Relaxed crystal structures

CaSn2N2 (P-3m1), relaxed in HSE06:
{"group": "P-3m1", "cell": {"a": 3.344, "c": 9.324}, "sites": [["Ca", "1a", 0, 0, 0], ["N", "2d", "1/3", "2/3", 0.1653], ["Sn", "2d", "1/3", "2/3", 0.703]]}

CaSnN2 (I-42d), relaxed in HSE06:
{"group": "I-42d", "cell": {"a": 5.596, "c": 8.085}, "sites": [["Ca", "4a", 0, 0, 0], ["Sn", "4b", 0, 0, 0.5], ["N", "8d", 0.2979, 0.25, 0.125]]}

ThMgAsN (P4/nmm), relaxed in HSE06:
{"group": "P4/nmm", "origin": 2, "cell": {"a": 4.161, "c": 9.249}, "sites": [["Th", "2c", 0.25, 0.25, 0.1188], ["Mg", "2b", 0.75, 0.25, 0.5], ["As", "2c", 0.25, 0.25, 0.6767], ["N", "2a", 0.75, 0.25, 0]]}

ThCdAsN (P4/nmm), relaxed in HSE06:
{"group": "P4/nmm", "origin": 2, "cell": {"a": 4.176, "c": 9.365}, "sites": [["Th", "2c", 0.25, 0.25, 0.1174], ["Cd", "2b", 0.75, 0.25, 0.5], ["As", "2c", 0.25, 0.25, 0.6928], ["N", "2a", 0.75, 0.25, 0]]}

ThZnAsN (P4/nmm), relaxed in HSE06:
{"group": "P4/nmm", "origin": 2, "cell": {"a": 4.071, "c": 9.138}, "sites": [["Th", "2c", 0.25, 0.25, 0.1249], ["Zn", "2b", 0.75, 0.25, 0.5], ["As", "2c", 0.25, 0.25, 0.6718], ["N", "2a", 0.75, 0.25, 0]]}

ThCdSbN (P4/nmm), relaxed in HSE06:
{"group": "P4/nmm", "origin": 2, "cell": {"a": 4.27, "c": 9.896}, "sites": [["Th", "2c", 0.25, 0.25, 0.1072], ["Cd", "2b", 0.75, 0.25, 0.5], ["Sb", "2c", 0.25, 0.25, 0.6996], ["N", "2a", 0.75, 0.25, 0]]}

CaThN2 (R-3m), relaxed in HSE06:
{"group": "R-3m", "cell": {"a": 3.651, "c": 17.371}, "sites": [["Ca", "3a", 0, 0, 0], ["Th", "3b", 0, 0, 0.5], ["N", "6c", 0, 0, 0.2411]]}
